Relaxed structures from a DFT study of cyclo[CH2CH2CH2CH2CH2] adsorbed on Mo(321)

They can include metastable forms and reference structures, such as a clean host or a free molecule. Learned potentials proposed many of the starting structures, and made any amorphous part.

A slab (C5H10Mo66), relaxed in rev-vdW-DF2 with the first 30 atoms held:
81
Lattice="9.9571 0 0 -1.9914 11.1768 0 0 0 27.5" pbc="T T F"
Mo 0 0 6
Mo 7.966 1.863 6
Mo 5.974 3.726 6
Mo 3.983 5.588 6
Mo 1.991 7.451 6
Mo 0 9.314 6
Mo 2.987 0.532 6.841
Mo 0.996 2.395 6.841
Mo 8.961 4.258 6.841
Mo 6.97 6.121 6.841
Mo 4.978 7.983 6.841
Mo 2.987 9.846 6.841
Mo 5.974 1.065 7.683
Mo 3.983 2.927 7.683
Mo 1.991 4.79 7.683
Mo 0 6.653 7.683
Mo 7.966 8.516 7.683
Mo 5.974 10.379 7.683
Mo 8.961 1.597 8.525
Mo 6.97 3.46 8.525
Mo 4.978 5.322 8.525
Mo 2.987 7.185 8.525
Mo 0.996 9.048 8.525
Mo -0.996 10.911 8.525
Mo 3.983 0.266 9.366
Mo 1.991 2.129 9.366
Mo 0 3.992 9.366
Mo 7.966 5.854 9.366
Mo 5.974 7.717 9.366
Mo 3.983 9.58 9.366
Mo 6.992 0.789 10.217
Mo 5 2.65 10.216
Mo 3.01 4.514 10.218
Mo 1.018 6.377 10.217
Mo -0.974 8.24 10.216
Mo 6.992 10.103 10.216
Mo 0.04 1.303 11.07
Mo 8.005 3.167 11.07
Mo 6.014 5.028 11.071
Mo 4.022 6.891 11.07
Mo 2.031 8.755 11.071
Mo 0.04 10.618 11.071
Mo 3.025 1.837 11.905
Mo 1.032 3.702 11.902
Mo -0.958 5.567 11.91
Mo 7.008 7.43 11.908
Mo 5.017 9.293 11.905
Mo 3.026 11.154 11.906
Mo 7.994 0.518 12.775
Mo 6 2.377 12.773
Mo 4.005 4.239 12.764
Mo 2.015 6.105 12.772
Mo 0.027 7.97 12.774
Mo 7.994 9.833 12.773
Mo 0.97 1.085 13.487
Mo 8.937 2.945 13.48
Mo 6.941 4.804 13.489
Mo 4.945 6.674 13.485
Mo 2.955 8.539 13.483
Mo 0.967 10.399 13.489
Mo 3.984 1.558 14.229
Mo 1.975 3.434 14.218
Mo -0.023 5.304 14.22
Mo 7.951 7.17 14.223
Mo 5.958 9.03 14.222
Mo 3.969 10.879 14.225
H 6.298 4.317 15.842
H 4.357 6.183 15.912
H 4.623 2.724 16.256
H 2.91 4.38 16.253
C 6.062 4.232 16.93
C 4.325 5.881 16.985
C 4.748 3.455 17.091
C 3.623 4.518 17.102
H 6.465 6.393 17.11
H 6.927 3.74 17.397
C 5.755 5.63 17.473
H 3.802 6.691 17.514
H 4.744 2.857 18.015
H 3.016 4.45 18.017
H 5.794 5.632 18.576

A slab (C5H10Mo66), relaxed in rev-vdW-DF2 with the first 30 atoms held:
81
Lattice="9.9571 0 0 -1.9914 11.1768 0 0 0 27.5" pbc="T T F"
Mo 0 0 6
Mo 7.966 1.863 6
Mo 5.974 3.726 6
Mo 3.983 5.588 6
Mo 1.991 7.451 6
Mo 0 9.314 6
Mo 2.987 0.532 6.841
Mo 0.996 2.395 6.841
Mo 8.961 4.258 6.841
Mo 6.97 6.121 6.841
Mo 4.978 7.983 6.841
Mo 2.987 9.846 6.841
Mo 5.974 1.065 7.683
Mo 3.983 2.927 7.683
Mo 1.991 4.79 7.683
Mo 0 6.653 7.683
Mo 7.966 8.516 7.683
Mo 5.974 10.379 7.683
Mo 8.961 1.597 8.525
Mo 6.97 3.46 8.525
Mo 4.978 5.322 8.525
Mo 2.987 7.185 8.525
Mo 0.996 9.048 8.525
Mo -0.996 10.911 8.525
Mo 3.983 0.266 9.366
Mo 1.991 2.129 9.366
Mo 0 3.992 9.366
Mo 7.966 5.854 9.366
Mo 5.974 7.717 9.366
Mo 3.983 9.58 9.366
Mo 6.99 0.787 10.217
Mo 5.001 2.654 10.215
Mo 3.01 4.518 10.216
Mo 1.019 6.38 10.215
Mo -0.974 8.241 10.217
Mo 6.988 10.1 10.217
Mo 0.038 1.299 11.069
Mo 8.003 3.165 11.066
Mo 6.015 5.032 11.067
Mo 4.027 6.896 11.072
Mo 2.034 8.757 11.07
Mo 0.037 10.616 11.068
Mo 3.023 1.845 11.904
Mo 1.032 3.706 11.904
Mo -0.957 5.565 11.901
Mo 7.007 7.431 11.908
Mo 5.013 9.293 11.911
Mo 3.009 11.162 11.879
Mo 7.98 0.508 12.762
Mo 5.997 2.382 12.767
Mo 4.011 4.246 12.77
Mo 2.024 6.105 12.77
Mo 0.034 7.964 12.775
Mo 7.989 9.82 12.787
Mo 0.958 1.086 13.48
Mo 8.931 2.943 13.479
Mo 6.944 4.804 13.481
Mo 4.962 6.678 13.491
Mo 2.979 8.553 13.484
Mo 0.969 10.401 13.474
Mo 3.936 1.592 14.215
Mo 1.972 3.432 14.224
Mo -0.02 5.29 14.222
Mo 7.962 7.143 14.234
Mo 3.959 10.898 14.227
Mo 6.032 8.979 14.274
H 7.055 0.76 15.811
H 6.72 10.362 15.783
H 5.633 9.12 16.614
H 3.897 10.793 16.65
C 6.912 0.051 16.677
C 6.033 10.158 16.656
H 9.225 1.317 17.549
H 6.842 1.933 17.831
H 7.936 10.129 17.773
C 6.879 10.386 17.93
C 7.138 0.882 17.961
C 8.634 0.692 18.241
H 6.541 0.463 18.787
H 6.497 9.759 18.752
H 8.916 0.966 19.268

A slab (C5H10Mo66), relaxed in rev-vdW-DF2 with the first 30 atoms held:
81
Lattice="9.9571 0 0 -1.9914 11.1768 0 0 0 27.5" pbc="T T F"
Mo 0 0 6
Mo 7.966 1.863 6
Mo 5.974 3.726 6
Mo 3.983 5.588 6
Mo 1.991 7.451 6
Mo 0 9.314 6
Mo 2.987 0.532 6.841
Mo 0.996 2.395 6.841
Mo 8.961 4.258 6.841
Mo 6.97 6.121 6.841
Mo 4.978 7.983 6.841
Mo 2.987 9.846 6.841
Mo 5.974 1.065 7.683
Mo 3.983 2.927 7.683
Mo 1.991 4.79 7.683
Mo 0 6.653 7.683
Mo 7.966 8.516 7.683
Mo 5.974 10.379 7.683
Mo 8.961 1.597 8.525
Mo 6.97 3.46 8.525
Mo 4.978 5.322 8.525
Mo 2.987 7.185 8.525
Mo 0.996 9.048 8.525
Mo -0.996 10.911 8.525
Mo 3.983 0.266 9.366
Mo 1.991 2.129 9.366
Mo 0 3.992 9.366
Mo 7.966 5.854 9.366
Mo 5.974 7.717 9.366
Mo 3.983 9.58 9.366
Mo 6.992 0.791 10.217
Mo 5.002 2.653 10.215
Mo 3.008 4.514 10.217
Mo 1.015 6.374 10.216
Mo -0.973 8.239 10.218
Mo 6.992 10.104 10.216
Mo 0.04 1.305 11.069
Mo 8.009 3.169 11.072
Mo 6.016 5.029 11.071
Mo 4.021 6.89 11.069
Mo 2.031 8.752 11.069
Mo 0.038 10.618 11.067
Mo 3.026 1.84 11.902
Mo 1.03 3.703 11.91
Mo -0.958 5.562 11.903
Mo 7 7.433 11.897
Mo 5.017 9.293 11.907
Mo 3.023 11.158 11.905
Mo 7.994 0.519 12.77
Mo 6.005 2.381 12.772
Mo 4.013 4.238 12.776
Mo 2.013 6.097 12.781
Mo 0.019 7.967 12.757
Mo 7.992 9.835 12.772
Mo 0.969 1.079 13.484
Mo 8.939 2.954 13.492
Mo 6.957 4.815 13.483
Mo 4.946 6.673 13.481
Mo 2.956 8.535 13.48
Mo 0.966 10.398 13.48
Mo 3.963 1.566 14.225
Mo 1.988 3.416 14.229
Mo 7.925 7.177 14.205
Mo 5.941 9.033 14.224
Mo 3.963 10.887 14.221
Mo 0.042 5.276 14.267
H 0.825 6.681 15.595
H -0.94 8.166 16.142
C 0.421 6.494 16.639
H 2.51 8.279 16.553
H -0.143 5.541 16.712
C -0.401 7.735 17.019
H 0.639 9.684 16.962
H 2.482 5.911 17.157
C 1.666 6.547 17.533
C 2.001 8.043 17.508
C 0.634 8.759 17.561
H -1.165 7.485 17.771
H 2.677 8.351 18.318
H 1.411 6.214 18.554
H 0.379 9.043 18.593

A slab (C5H10Mo66), relaxed in rev-vdW-DF2 with the first 30 atoms held:
81
Lattice="9.9571 0 0 -1.9914 11.1768 0 0 0 27.5" pbc="T T F"
Mo 0 0 6
Mo 7.966 1.863 6
Mo 5.974 3.726 6
Mo 3.983 5.588 6
Mo 1.991 7.451 6
Mo 0 9.314 6
Mo 2.987 0.532 6.841
Mo 0.996 2.395 6.841
Mo 8.961 4.258 6.841
Mo 6.97 6.121 6.841
Mo 4.978 7.983 6.841
Mo 2.987 9.846 6.841
Mo 5.974 1.065 7.683
Mo 3.983 2.927 7.683
Mo 1.991 4.79 7.683
Mo 0 6.653 7.683
Mo 7.966 8.516 7.683
Mo 5.974 10.379 7.683
Mo 8.961 1.597 8.525
Mo 6.97 3.46 8.525
Mo 4.978 5.322 8.525
Mo 2.987 7.185 8.525
Mo 0.996 9.048 8.525
Mo -0.996 10.911 8.525
Mo 3.983 0.266 9.366
Mo 1.991 2.129 9.366
Mo 0 3.992 9.366
Mo 7.966 5.854 9.366
Mo 5.974 7.717 9.366
Mo 3.983 9.58 9.366
Mo 6.993 0.792 10.215
Mo 5.001 2.652 10.217
Mo 3.005 4.511 10.218
Mo 1.016 6.376 10.217
Mo -0.973 8.243 10.215
Mo 6.992 10.107 10.216
Mo 0.044 1.307 11.071
Mo 8.008 3.169 11.07
Mo 6.011 5.027 11.068
Mo 4.021 6.887 11.07
Mo 2.029 8.753 11.066
Mo 0.04 10.62 11.067
Mo 3.024 1.843 11.908
Mo 1.03 3.704 11.911
Mo -0.974 5.574 11.878
Mo 7.005 7.434 11.904
Mo 5.015 9.294 11.904
Mo 3.026 11.153 11.901
Mo 7.998 0.516 12.77
Mo 6.008 2.376 12.775
Mo 4.005 4.231 12.788
Mo 2.005 6.096 12.763
Mo 0.023 7.969 12.767
Mo 7.994 9.834 12.77
Mo 0.979 1.089 13.491
Mo 8.953 2.963 13.483
Mo 6.943 4.812 13.474
Mo 4.941 6.674 13.481
Mo 2.956 8.531 13.48
Mo 0.969 10.392 13.481
Mo 3.979 1.554 14.234
Mo -0.024 5.308 14.226
Mo 7.919 7.181 14.215
Mo 5.955 9.02 14.224
Mo 3.963 10.878 14.222
Mo 2.049 3.387 14.275
H 2.717 4.751 15.817
H 1.06 6.328 15.845
H 1.61 3.491 16.592
H -0.126 5.163 16.625
C 2.01 4.529 16.668
C 0.898 5.598 16.689
H 3.184 6.839 17.652
H 3.883 4.468 17.835
H 0.793 7.446 17.893
C 2.822 4.722 17.97
C 1.088 6.393 18
C 2.577 6.197 18.313
H 2.417 4.074 18.764
H 0.472 5.949 18.799
H 2.834 6.444 19.353

A slab (C5H10Mo66), relaxed in rev-vdW-DF2 with the first 30 atoms held:
81
Lattice="9.9571 0 0 -1.9914 11.1768 0 0 0 27.5" pbc="T T F"
Mo 0 0 6
Mo 7.966 1.863 6
Mo 5.974 3.726 6
Mo 3.983 5.588 6
Mo 1.991 7.451 6
Mo 0 9.314 6
Mo 2.987 0.532 6.841
Mo 0.996 2.395 6.841
Mo 8.961 4.258 6.841
Mo 6.97 6.121 6.841
Mo 4.978 7.983 6.841
Mo 2.987 9.846 6.841
Mo 5.974 1.065 7.683
Mo 3.983 2.927 7.683
Mo 1.991 4.79 7.683
Mo 0 6.653 7.683
Mo 7.966 8.516 7.683
Mo 5.974 10.379 7.683
Mo 8.961 1.597 8.525
Mo 6.97 3.46 8.525
Mo 4.978 5.322 8.525
Mo 2.987 7.185 8.525
Mo 0.996 9.048 8.525
Mo -0.996 10.911 8.525
Mo 3.983 0.266 9.366
Mo 1.991 2.129 9.366
Mo 0 3.992 9.366
Mo 7.966 5.854 9.366
Mo 5.974 7.717 9.366
Mo 3.983 9.58 9.366
Mo 6.992 0.791 10.216
Mo 5.001 2.652 10.217
Mo 3.008 4.513 10.217
Mo 1.016 6.375 10.218
Mo -0.972 8.24 10.218
Mo 6.992 10.104 10.215
Mo 0.041 1.304 11.07
Mo 8.007 3.168 11.072
Mo 6.013 5.028 11.071
Mo 4.022 6.889 11.068
Mo 2.03 8.754 11.068
Mo 0.04 10.619 11.068
Mo 3.026 1.841 11.905
Mo 1.029 3.701 11.912
Mo -0.964 5.566 11.892
Mo 7.006 7.432 11.903
Mo 5.016 9.293 11.906
Mo 3.024 11.156 11.904
Mo 7.995 0.516 12.77
Mo 6.005 2.38 12.774
Mo 4.009 4.237 12.78
Mo 2.011 6.098 12.764
Mo 0.023 7.969 12.767
Mo 7.994 9.833 12.773
Mo 0.973 1.081 13.487
Mo 8.94 2.957 13.489
Mo 6.949 4.811 13.479
Mo 4.943 6.672 13.482
Mo 2.958 8.533 13.478
Mo 0.968 10.397 13.482
Mo 3.97 1.563 14.228
Mo 2.005 3.404 14.236
Mo 0.005 5.289 14.246
Mo 7.919 7.179 14.209
Mo 5.955 9.023 14.226
Mo 3.964 10.884 14.221
H 1.122 6.438 15.6
H 2.614 4.642 16.286
H 2.633 8.303 16.479
C 0.957 6.067 16.659
H 4.054 6.459 16.659
H 0.021 5.481 16.758
C 2.223 5.315 17.085
H 0.298 8.125 17.096
C 3.251 6.427 17.416
C 2.455 7.756 17.425
C 0.974 7.353 17.493
H 2.013 4.677 17.957
H 2.754 8.428 18.242
H 3.733 6.233 18.385
H 0.669 7.129 18.53
